Relaxed crystal structures

MoC (F-43m), relaxed in r2SCAN:
{"group": "F-43m", "cell": {"a": 4.679}, "sites": [["Mo", "4a", 0, 0, 0], ["C", "4c", 0.25, 0.25, 0.25]]}
